Relaxed structures from a DFT study of B at the coincidence interface of Ir(111) with Ti-terminated TiN(111)

They can include metastable forms and reference structures, such as a clean host or a free molecule. Learned potentials proposed many of the starting structures, and made any amorphous part.

A periodic cell (BIr96N39Ti52), relaxed in r2SCAN with the first 42 atoms held:
188
Lattice="10.8748 0 0 -5.4374 9.4178 0 5.4374 -3.1393 22.7769" pbc="T T T"
N 8.325 -2.415 18.509
N 11.258 -1.698 18.538
N 14.237 -1.001 18.509
N 6.295 -0.256 18.518
N 9.211 0.513 18.538
N 12.149 1.181 18.538
N 10.056 3.412 18.509
N 2.066 4.091 18.518
N 7.945 5.579 18.518
N -0.002 6.277 18.484
N 4.222 1.892 18.575
N 7.121 2.71 18.575
N 4.963 4.812 18.575
Ti 12.946 -2.128 19.702
Ti 5.066 -1.48 19.694
Ti 7.995 -0.733 19.702
Ti 10.873 -0.001 19.678
Ti 2.955 0.66 19.691
Ti 5.984 1.402 19.691
Ti 8.822 2.229 19.691
Ti 11.678 2.857 19.702
Ti 3.658 3.531 19.691
Ti 6.664 4.481 19.691
Ti 9.62 5.127 19.694
Ti 1.621 5.767 19.694
Ti 4.53 6.526 19.691
Ir 9.544 -0.803 21.832
Ir 12.232 -0.751 21.832
Ir 10.843 1.551 21.832
Ir -0.002 6.277 21.841
Ir 4.015 -0.765 21.875
Ir 6.721 -0.771 21.879
Ir 8.104 1.493 21.891
Ir 2.676 1.65 21.891
Ir 9.526 3.86 21.875
Ir 1.407 3.979 21.879
Ir 8.178 6.206 21.879
Ir 2.766 6.319 21.875
Ir 5.526 6.272 21.891
Ir 5.365 1.597 22.014
Ir 6.806 3.848 22.014
Ir 4.136 3.97 22.014
Ir -0.026 1.559 1.368
Ir 2.701 1.57 1.359
Ir 5.459 1.572 1.36
Ir 8.16 1.557 1.359
Ir -1.407 3.924 1.399
Ir 1.318 3.898 1.393
Ir 4.065 3.901 1.36
Ir 6.779 3.944 1.359
Ir 2.738 6.24 1.399
Ir -2.726 6.325 1.395
Ir -0.003 6.279 1.436
Ir 5.442 6.291 1.36
Ir 1.397 8.613 1.393
Ir 4.096 8.619 1.368
Ir -4.079 8.659 1.367
Ir -1.34 8.671 1.399
Ir 1.349 0.793 3.571
Ir 4.077 0.803 3.588
Ir 6.797 0.786 3.585
Ir 9.509 0.777 3.572
Ir -0.023 3.131 3.586
Ir 2.713 3.138 3.584
Ir 5.434 3.14 3.583
Ir 8.136 3.135 3.588
Ir -1.375 5.498 3.598
Ir 1.36 5.482 3.598
Ir 4.087 5.483 3.588
Ir 6.791 5.497 3.584
Ir 2.734 7.837 3.585
Ir -2.722 7.872 3.585
Ir 0.005 7.859 3.597
Ir 5.442 7.851 3.572
Ir 2.714 0.009 5.795
Ir 5.453 0.013 5.796
Ir 8.172 0.012 5.788
Ir 10.871 0.002 5.801
Ir 1.355 2.334 5.788
Ir 4.079 2.349 5.809
Ir 6.797 2.364 5.809
Ir 9.506 2.352 5.795
Ir -0.013 4.697 5.783
Ir 2.717 4.689 5.795
Ir 5.427 4.711 5.808
Ir 8.133 4.722 5.796
Ir -1.371 7.081 5.782
Ir 1.371 7.065 5.781
Ir 4.082 7.065 5.795
Ir 6.775 7.078 5.787
Ir -0.005 6.282 7.924
Ir 4.095 -0.753 7.978
Ir 6.846 -0.782 7.975
Ir 9.526 -0.798 8.026
Ir 12.238 -0.761 8.027
Ir 2.727 1.574 8.03
Ir 5.454 1.586 8.016
Ir 8.147 1.582 8.028
Ir 10.849 1.57 8.026
Ir 1.328 3.881 7.973
Ir 4.076 3.902 8.016
Ir 6.77 3.938 8.015
Ir 9.477 3.932 7.979
Ir 2.729 6.249 7.975
Ir 5.429 6.272 8.027
Ir 8.125 6.328 7.975
Ir 1.399 5.421 10.088
Ir -1.456 5.498 10.092
Ir 0.04 7.929 10.094
Ir 4.138 0.784 10.307
Ir 6.852 0.77 10.306
Ir 9.509 0.756 10.349
Ir -0.097 3.134 10.304
Ir 2.667 3.104 10.307
Ir 5.434 3.143 10.345
Ir 8.123 3.202 10.303
Ir 4.035 5.447 10.301
Ir 6.776 5.557 10.309
Ir 2.767 7.778 10.3
Ir -2.684 7.938 10.306
Ir 1.328 0.808 10.352
Ir 5.462 7.868 10.351
B -0.004 6.278 11.234
Ti 7.927 -0.663 12.498
Ti 10.873 -0.007 12.509
Ti 2.881 0.721 12.49
Ti 5.805 1.47 12.495
Ti 8.8 2.13 12.488
Ti 0.899 2.873 12.499
Ti 3.81 3.644 12.494
Ti 6.692 4.287 12.496
Ti 4.625 6.549 12.489
Ti 7.48 7.19 12.497
Ti 4.914 -1.435 12.564
Ti 9.653 4.964 12.559
Ti 1.741 5.866 12.559
N 9.597 -1.188 13.651
N 12.533 -0.517 13.653
N 4.579 0.257 13.688
N 7.51 0.997 13.681
N 10.484 1.69 13.652
N 2.546 2.406 13.681
N 5.436 3.135 13.704
N 8.356 3.833 13.687
N 0.467 4.585 13.659
N 3.371 5.314 13.687
N 6.25 6.001 13.681
N -1.698 6.712 13.66
N 1.226 7.522 13.659
Ti 11.275 -1.7 14.873
Ti 3.321 -0.973 14.867
Ti 6.269 -0.226 14.861
Ti 9.201 0.496 14.872
Ti 12.139 1.193 14.873
Ti 4.186 1.924 14.869
Ti 7.11 2.661 14.867
Ti 10.048 3.361 14.866
Ti 2.105 4.096 14.861
Ti 5.009 4.824 14.868
Ti 7.931 5.538 14.861
Ti -0.002 6.273 14.892
Ti 2.934 7.019 14.864
N 12.952 -2.187 16.094
N 5.013 -1.45 16.09
N 7.941 -0.712 16.093
N 10.873 -0.003 16.096
N 2.931 0.711 16.106
N 5.856 1.451 16.117
N 8.788 2.18 16.105
N 11.724 2.89 16.094
N 3.766 3.614 16.117
N 6.684 4.343 16.117
N 9.618 5.063 16.09
N 1.675 5.795 16.09
N 4.587 6.517 16.105
Ti 6.688 -1.926 17.336
Ti 9.606 -1.198 17.321
Ti 12.542 -0.501 17.322
Ti 4.61 0.227 17.341
Ti 7.544 0.978 17.338
Ti 10.47 1.692 17.321
Ti 2.51 2.391 17.339
Ti 8.367 3.877 17.341
Ti 0.425 4.583 17.336
Ti 3.33 5.306 17.341
Ti 6.252 6.042 17.338
Ti 9.193 6.751 17.337
Ti 5.436 3.137 17.381

A periodic cell (BIr96N39Ti52), relaxed in r2SCAN with the first 42 atoms held:
188
Lattice="10.8748 0 0 -5.4374 9.4178 0 5.4374 -3.1393 22.7769" pbc="T T T"
N 8.325 -2.415 18.509
N 11.258 -1.698 18.538
N 14.237 -1.001 18.509
N 6.295 -0.256 18.518
N 9.211 0.513 18.538
N 12.149 1.181 18.538
N 10.056 3.412 18.509
N 2.066 4.091 18.518
N 7.945 5.579 18.518
N -0.002 6.277 18.484
N 4.222 1.892 18.575
N 7.121 2.71 18.575
N 4.963 4.812 18.575
Ti 12.946 -2.128 19.702
Ti 5.066 -1.48 19.694
Ti 7.995 -0.733 19.702
Ti 10.873 -0.001 19.678
Ti 2.955 0.66 19.691
Ti 5.984 1.402 19.691
Ti 8.822 2.229 19.691
Ti 11.678 2.857 19.702
Ti 3.658 3.531 19.691
Ti 6.664 4.481 19.691
Ti 9.62 5.127 19.694
Ti 1.621 5.767 19.694
Ti 4.53 6.526 19.691
Ir 9.544 -0.803 21.832
Ir 12.232 -0.751 21.832
Ir 10.843 1.551 21.832
Ir -0.002 6.277 21.841
Ir 4.015 -0.765 21.875
Ir 6.721 -0.771 21.879
Ir 8.104 1.493 21.891
Ir 2.676 1.65 21.891
Ir 9.526 3.86 21.875
Ir 1.407 3.979 21.879
Ir 8.178 6.206 21.879
Ir 2.766 6.319 21.875
Ir 5.526 6.272 21.891
Ir 5.365 1.597 22.014
Ir 6.806 3.848 22.014
Ir 4.136 3.97 22.014
Ir -0.03 1.558 1.372
Ir 2.694 1.569 1.361
Ir 5.454 1.569 1.359
Ir 8.155 1.555 1.359
Ir -1.409 3.923 1.397
Ir 1.314 3.897 1.388
Ir 4.059 3.901 1.36
Ir 6.775 3.943 1.359
Ir 2.734 6.237 1.395
Ir -2.73 6.324 1.395
Ir -0.006 6.276 1.433
Ir 5.437 6.29 1.363
Ir 1.393 8.609 1.392
Ir 4.09 8.617 1.373
Ir -4.086 8.656 1.373
Ir -1.347 8.668 1.398
Ir 1.342 0.791 3.581
Ir 4.066 0.798 3.582
Ir 6.788 0.778 3.579
Ir 9.502 0.773 3.574
Ir -0.029 3.128 3.587
Ir 2.701 3.134 3.584
Ir 5.422 3.14 3.577
Ir 8.132 3.135 3.581
Ir -1.383 5.497 3.598
Ir 1.349 5.478 3.603
Ir 4.076 5.483 3.586
Ir 6.783 5.497 3.582
Ir 2.724 7.83 3.588
Ir 5.433 7.846 3.582
Ir -2.732 7.868 3.591
Ir -0.007 7.853 3.596
Ir 2.702 0.002 5.8
Ir 5.443 -0.001 5.787
Ir 8.151 -0.009 5.782
Ir 10.861 -0.003 5.806
Ir 1.34 2.338 5.801
Ir 4.062 2.354 5.794
Ir 6.786 2.359 5.771
Ir 9.497 2.358 5.793
Ir -0.02 4.696 5.786
Ir 2.699 4.689 5.797
Ir 5.407 4.707 5.8
Ir 8.13 4.719 5.791
Ir -1.381 7.073 5.787
Ir 1.354 7.051 5.782
Ir 4.065 7.057 5.803
Ir 6.768 7.076 5.8
Ir 4.089 -0.767 7.992
Ir 6.82 -0.823 7.981
Ir 9.513 -0.818 8.042
Ir 12.226 -0.764 8.034
Ir 5.37 1.539 7.957
Ir 8.221 1.512 7.964
Ir 2.711 1.573 8.035
Ir 10.848 1.569 8.041
Ir 1.323 3.885 8.005
Ir 4.037 3.914 8.013
Ir 6.767 4.013 7.973
Ir 9.484 3.956 7.987
Ir 2.704 6.234 8.007
Ir -0.023 6.273 7.957
Ir 5.405 6.272 8.037
Ir 8.116 6.316 7.997
B 6.811 2.338 9.201
Ir 0.025 7.818 10.145
Ir 1.268 5.453 10.179
Ir -1.399 5.569 10.17
Ir 4.1 0.764 10.297
Ir -0.116 3.141 10.299
Ir 2.66 3.106 10.329
Ir 3.995 5.443 10.306
Ir 6.743 5.593 10.333
Ir 2.722 7.771 10.3
Ir -2.694 7.923 10.293
Ir 6.815 0.657 10.435
Ir 1.31 0.814 10.364
Ir 9.506 0.75 10.371
Ir 8.147 3.291 10.444
Ir 5.433 7.883 10.353
Ir 5.358 3.183 10.452
Ti 4.912 -1.4 12.493
Ti 7.952 -0.668 12.538
Ti 10.885 -0.007 12.517
Ti 2.881 0.733 12.492
Ti 5.8 1.478 12.548
Ti 8.819 2.113 12.521
Ti 0.906 2.889 12.501
Ti 3.798 3.647 12.55
Ti 6.695 4.294 12.533
Ti 9.655 4.945 12.516
Ti 1.789 5.874 12.498
Ti 4.648 6.548 12.488
Ti 7.499 7.183 12.5
N 0.478 4.602 13.623
N -1.675 6.714 13.616
N 1.226 7.52 13.616
N 9.615 -1.193 13.663
N 12.544 -0.518 13.654
N 4.58 0.249 13.681
N 7.514 0.997 13.705
N 10.499 1.691 13.664
N 2.543 2.409 13.693
N 5.44 3.145 13.735
N 8.374 3.84 13.696
N 3.375 5.328 13.688
N 6.263 6.008 13.695
Ti 0.007 6.279 14.813
Ti 11.281 -1.7 14.874
Ti 3.338 -0.981 14.857
Ti 6.269 -0.237 14.861
Ti 9.211 0.495 14.891
Ti 12.147 1.199 14.876
Ti 4.188 1.924 14.883
Ti 7.12 2.666 14.885
Ti 10.06 3.376 14.867
Ti 2.1 4.108 14.859
Ti 5.015 4.829 14.881
Ti 7.953 5.545 14.857
Ti 2.934 7.012 14.865
N 12.961 -2.185 16.094
N 5.017 -1.456 16.08
N 7.944 -0.715 16.097
N 10.881 -0.003 16.102
N 2.935 0.706 16.107
N 5.86 1.45 16.125
N 8.797 2.184 16.111
N 11.729 2.895 16.096
N 3.766 3.617 16.124
N 6.69 4.349 16.124
N 9.629 5.071 16.081
N 1.672 5.799 16.082
N 4.589 6.521 16.11
Ti 6.686 -1.928 17.328
Ti 9.607 -1.2 17.322
Ti 12.547 -0.501 17.321
Ti 4.61 0.229 17.346
Ti 7.543 0.975 17.339
Ti 10.472 1.696 17.322
Ti 2.511 2.395 17.339
Ti 8.368 3.877 17.349
Ti 0.427 4.589 17.33
Ti 3.333 5.306 17.346
Ti 6.259 6.043 17.336
Ti 9.201 6.751 17.331
Ti 5.437 3.138 17.387

A periodic cell (BIr96N39Ti52), relaxed in r2SCAN with the first 42 atoms held:
188
Lattice="10.8748 0 0 -5.4374 9.4178 0 5.4374 -3.1393 22.7769" pbc="T T T"
N 8.325 -2.415 18.509
N 11.258 -1.698 18.538
N 14.237 -1.001 18.509
N 6.295 -0.256 18.518
N 9.211 0.513 18.538
N 12.149 1.181 18.538
N 10.056 3.412 18.509
N 2.066 4.091 18.518
N 7.945 5.579 18.518
N -0.002 6.277 18.484
N 4.222 1.892 18.575
N 7.121 2.71 18.575
N 4.963 4.812 18.575
Ti 12.946 -2.128 19.702
Ti 5.066 -1.48 19.694
Ti 7.995 -0.733 19.702
Ti 10.873 -0.001 19.678
Ti 2.955 0.66 19.691
Ti 5.984 1.402 19.691
Ti 8.822 2.229 19.691
Ti 11.678 2.857 19.702
Ti 3.658 3.531 19.691
Ti 6.664 4.481 19.691
Ti 9.62 5.127 19.694
Ti 1.621 5.767 19.694
Ti 4.53 6.526 19.691
Ir 9.544 -0.803 21.832
Ir 12.232 -0.751 21.832
Ir 10.843 1.551 21.832
Ir -0.002 6.277 21.841
Ir 4.015 -0.765 21.875
Ir 6.721 -0.771 21.879
Ir 8.104 1.493 21.891
Ir 2.676 1.65 21.891
Ir 9.526 3.86 21.875
Ir 1.407 3.979 21.879
Ir 8.178 6.206 21.879
Ir 2.766 6.319 21.875
Ir 5.526 6.272 21.891
Ir 5.365 1.597 22.014
Ir 6.806 3.848 22.014
Ir 4.136 3.97 22.014
Ir -0.031 1.553 1.37
Ir 2.695 1.564 1.36
Ir 5.453 1.566 1.36
Ir 8.154 1.552 1.36
Ir -1.414 3.919 1.397
Ir 1.311 3.892 1.393
Ir 4.059 3.897 1.359
Ir 6.773 3.94 1.355
Ir 2.733 6.236 1.4
Ir -2.734 6.319 1.389
Ir -0.009 6.274 1.437
Ir 5.439 6.284 1.357
Ir 1.391 8.608 1.394
Ir 4.09 8.612 1.373
Ir -4.086 8.651 1.372
Ir -1.348 8.665 1.4
Ir 1.341 0.78 3.574
Ir 4.071 0.793 3.585
Ir 6.788 0.775 3.587
Ir 9.494 0.766 3.575
Ir -0.037 3.124 3.583
Ir 2.706 3.13 3.58
Ir 5.427 3.131 3.581
Ir 8.123 3.126 3.583
Ir -1.386 5.492 3.597
Ir 1.351 5.475 3.595
Ir 4.077 5.476 3.588
Ir 6.782 5.489 3.587
Ir -0.003 7.849 3.601
Ir 2.722 7.827 3.589
Ir 5.431 7.837 3.579
Ir -2.728 7.86 3.59
Ir 2.703 -0.008 5.798
Ir 5.442 -0.002 5.798
Ir 8.152 -0.008 5.8
Ir 10.863 -0.019 5.79
Ir 1.337 2.33 5.766
Ir 4.072 2.346 5.799
Ir 6.782 2.351 5.807
Ir 9.485 2.354 5.787
Ir -0.036 4.689 5.778
Ir 2.711 4.679 5.789
Ir 5.419 4.702 5.804
Ir 8.119 4.711 5.796
Ir 4.064 7.049 5.802
Ir -1.381 7.067 5.787
Ir 1.354 7.051 5.789
Ir 6.77 7.059 5.795
Ir 1.323 3.956 7.935
Ir 4.098 -0.779 7.998
Ir 6.817 -0.803 7.992
Ir 9.506 -0.834 8.038
Ir 12.226 -0.806 8.02
Ir 2.776 1.522 7.988
Ir 10.735 1.499 7.964
Ir 5.442 1.569 8.026
Ir 8.109 1.569 8.038
Ir 4.085 3.9 8.016
Ir 6.754 3.924 8.028
Ir 9.431 3.933 7.998
Ir 2.708 6.222 7.999
Ir -0.028 6.259 7.954
Ir 5.409 6.254 8.038
Ir 8.117 6.299 7.999
B 1.259 2.311 9.192
Ir -1.396 5.534 10.168
Ir 1.28 5.457 10.168
Ir 0.04 7.797 10.16
Ir 4.158 0.733 10.322
Ir 6.832 0.739 10.311
Ir 8.095 3.175 10.293
Ir 4.003 5.422 10.32
Ir 6.763 5.539 10.317
Ir 2.735 7.75 10.297
Ir -2.678 7.889 10.277
Ir 9.468 0.709 10.381
Ir 2.728 3.117 10.421
Ir 5.411 3.127 10.361
Ir 10.683 3.175 10.438
Ir 5.446 7.852 10.35
Ir 1.337 0.693 10.465
Ti 4.904 -1.395 12.496
Ti 7.93 -0.66 12.502
Ti 10.858 0.008 12.54
Ti 2.89 0.752 12.513
Ti 5.816 1.48 12.503
Ti 8.811 2.138 12.498
Ti 6.697 4.293 12.501
Ti 9.658 4.965 12.527
Ti 1.79 5.878 12.495
Ti 4.641 6.553 12.488
Ti 7.487 7.198 12.502
Ti 0.902 2.895 12.561
Ti 3.836 3.657 12.573
N 0.48 4.611 13.634
N -1.681 6.722 13.615
N 1.222 7.523 13.611
N 9.598 -1.19 13.661
N 12.542 -0.511 13.667
N 4.59 0.257 13.682
N 7.517 1.001 13.681
N 10.487 1.7 13.676
N 2.557 2.418 13.716
N 5.456 3.139 13.724
N 8.375 3.847 13.671
N 3.374 5.332 13.691
N 6.262 6.008 13.686
Ti 6.273 -0.231 14.85
Ti 7.949 5.546 14.849
Ti 0.007 6.285 14.818
Ti 11.282 -1.697 14.878
Ti 3.339 -0.98 14.859
Ti 9.204 0.501 14.881
Ti 12.148 1.196 14.891
Ti 4.199 1.925 14.884
Ti 7.12 2.671 14.867
Ti 10.055 3.378 14.874
Ti 2.107 4.115 14.874
Ti 5.022 4.836 14.88
Ti 2.929 7.021 14.86
N 12.959 -2.184 16.092
N 5.019 -1.451 16.08
N 7.941 -0.711 16.094
N 10.875 -0.002 16.103
N 2.939 0.709 16.11
N 5.867 1.452 16.12
N 8.792 2.186 16.108
N 11.727 2.898 16.103
N 3.773 3.619 16.126
N 6.693 4.349 16.119
N 9.626 5.076 16.082
N 1.672 5.805 16.084
N 4.588 6.522 16.107
Ti 6.686 -1.927 17.328
Ti 9.606 -1.199 17.32
Ti 12.548 -0.5 17.322
Ti 4.611 0.23 17.346
Ti 7.543 0.978 17.337
Ti 10.471 1.697 17.323
Ti 2.511 2.396 17.342
Ti 8.367 3.877 17.346
Ti 0.426 4.59 17.332
Ti 3.335 5.308 17.347
Ti 6.26 6.044 17.336
Ti 9.198 6.75 17.33
Ti 5.438 3.139 17.385

A periodic cell (BIr96N39Ti52), relaxed in r2SCAN with the first 42 atoms held:
188
Lattice="10.8748 0 0 -5.4374 9.4178 0 5.4374 -3.1393 22.7769" pbc="T T T"
N 8.325 -2.415 18.509
N 11.258 -1.698 18.538
N 14.237 -1.001 18.509
N 6.295 -0.256 18.518
N 9.211 0.513 18.538
N 12.149 1.181 18.538
N 10.056 3.412 18.509
N 2.066 4.091 18.518
N 7.945 5.579 18.518
N -0.002 6.277 18.484
N 4.222 1.892 18.575
N 7.121 2.71 18.575
N 4.963 4.812 18.575
Ti 12.946 -2.128 19.702
Ti 5.066 -1.48 19.694
Ti 7.995 -0.733 19.702
Ti 10.873 -0.001 19.678
Ti 2.955 0.66 19.691
Ti 5.984 1.402 19.691
Ti 8.822 2.229 19.691
Ti 11.678 2.857 19.702
Ti 3.658 3.531 19.691
Ti 6.664 4.481 19.691
Ti 9.62 5.127 19.694
Ti 1.621 5.767 19.694
Ti 4.53 6.526 19.691
Ir 9.544 -0.803 21.832
Ir 12.232 -0.751 21.832
Ir 10.843 1.551 21.832
Ir -0.002 6.277 21.841
Ir 4.015 -0.765 21.875
Ir 6.721 -0.771 21.879
Ir 8.104 1.493 21.891
Ir 2.676 1.65 21.891
Ir 9.526 3.86 21.875
Ir 1.407 3.979 21.879
Ir 8.178 6.206 21.879
Ir 2.766 6.319 21.875
Ir 5.526 6.272 21.891
Ir 5.365 1.597 22.014
Ir 6.806 3.848 22.014
Ir 4.136 3.97 22.014
Ir -0.027 1.56 1.371
Ir 2.701 1.573 1.359
Ir 5.457 1.574 1.355
Ir 8.157 1.558 1.359
Ir -1.409 3.925 1.398
Ir 1.317 3.899 1.393
Ir 4.066 3.902 1.355
Ir 6.777 3.943 1.355
Ir 2.738 6.24 1.399
Ir -2.727 6.326 1.395
Ir -0.004 6.28 1.436
Ir 5.442 6.291 1.361
Ir 1.396 8.614 1.393
Ir 4.095 8.62 1.371
Ir -4.081 8.66 1.371
Ir -1.341 8.673 1.397
Ir 1.353 0.799 3.573
Ir 4.08 0.805 3.584
Ir 6.794 0.784 3.585
Ir 9.501 0.781 3.574
Ir -0.025 3.137 3.584
Ir 2.71 3.142 3.585
Ir 5.432 3.142 3.584
Ir 8.132 3.139 3.585
Ir -1.376 5.5 3.6
Ir 1.357 5.485 3.6
Ir 4.084 5.481 3.585
Ir 6.793 5.498 3.585
Ir 2.728 7.836 3.583
Ir 5.441 7.846 3.574
Ir -2.72 7.871 3.584
Ir 0.003 7.859 3.599
Ir 2.721 0.02 5.787
Ir 5.447 0.014 5.796
Ir 8.161 0.014 5.792
Ir 10.869 0.005 5.765
Ir 1.356 2.345 5.792
Ir 4.08 2.357 5.805
Ir 6.789 2.367 5.803
Ir 9.492 2.359 5.786
Ir -0.017 4.707 5.789
Ir 2.714 4.694 5.797
Ir 5.426 4.707 5.804
Ir 8.134 4.723 5.798
Ir -1.367 7.081 5.788
Ir 1.363 7.062 5.787
Ir 4.081 7.053 5.787
Ir 6.777 7.073 5.792
Ir 6.817 -0.777 7.992
Ir 9.445 -0.839 7.968
Ir 12.311 -0.805 7.968
Ir 4.108 -0.746 7.999
Ir 2.748 1.593 8.03
Ir 5.447 1.585 8.029
Ir 8.119 1.599 8.029
Ir 10.849 1.663 7.969
Ir 1.34 3.909 7.995
Ir 4.072 3.911 8.03
Ir 6.774 3.939 8.029
Ir 9.463 3.949 8.002
Ir 2.719 6.236 7.998
Ir 5.425 6.246 8.028
Ir -0.01 6.285 7.953
Ir 8.132 6.306 7.995
B 10.87 0.009 9.194
Ir 1.294 5.47 10.166
Ir -1.376 5.566 10.169
Ir 0.045 7.833 10.162
Ir 4.11 0.793 10.316
Ir 6.822 0.757 10.293
Ir 2.661 3.14 10.297
Ir -0.091 3.188 10.31
Ir 8.129 3.183 10.315
Ir 4.045 5.468 10.314
Ir 6.798 5.547 10.296
Ir 2.711 7.765 10.301
Ir -2.651 7.911 10.31
Ir 5.431 3.147 10.353
Ir 9.418 0.779 10.477
Ir 1.387 0.879 10.481
Ir 5.484 7.786 10.479
Ti 4.898 -1.424 12.504
Ti 7.93 -0.661 12.506
Ti 5.809 1.475 12.494
Ti 8.811 2.155 12.549
Ti 0.904 2.869 12.508
Ti 3.814 3.636 12.494
Ti 6.688 4.285 12.495
Ti 9.652 4.937 12.502
Ti 1.773 5.87 12.502
Ti 7.48 7.184 12.505
Ti 10.874 -0.008 12.563
Ti 2.901 0.695 12.551
Ti 4.602 6.542 12.551
N 0.474 4.597 13.621
N -1.685 6.7 13.621
N 1.216 7.515 13.617
N 9.591 -1.187 13.678
N 12.537 -0.529 13.679
N 4.592 0.241 13.681
N 7.511 1 13.685
N 10.492 1.696 13.679
N 2.551 2.402 13.686
N 5.437 3.134 13.708
N 8.363 3.847 13.683
N 3.36 5.309 13.685
N 6.249 5.998 13.688
Ti 6.261 -0.235 14.848
Ti 7.942 5.533 14.849
Ti 0 6.272 14.818
Ti 11.279 -1.704 14.894
Ti 3.334 -0.991 14.873
Ti 9.199 0.494 14.893
Ti 12.142 1.196 14.894
Ti 4.195 1.921 14.875
Ti 7.108 2.667 14.874
Ti 10.058 3.376 14.873
Ti 2.106 4.104 14.851
Ti 5.008 4.816 14.874
Ti 2.917 7.017 14.871
N 12.958 -2.192 16.099
N 5.019 -1.459 16.081
N 7.936 -0.715 16.097
N 10.873 -0.004 16.11
N 2.938 0.705 16.11
N 5.86 1.449 16.118
N 8.79 2.186 16.11
N 11.727 2.896 16.098
N 3.766 3.611 16.119
N 6.685 4.344 16.119
N 9.624 5.071 16.082
N 1.667 5.794 16.082
N 4.581 6.513 16.11
Ti 6.684 -1.928 17.329
Ti 9.605 -1.201 17.325
Ti 12.546 -0.502 17.326
Ti 4.61 0.229 17.347
Ti 7.541 0.975 17.336
Ti 10.469 1.694 17.324
Ti 2.51 2.394 17.336
Ti 8.367 3.875 17.346
Ti 0.426 4.587 17.33
Ti 3.332 5.305 17.346
Ti 6.257 6.041 17.336
Ti 9.198 6.748 17.331
Ti 5.436 3.137 17.381
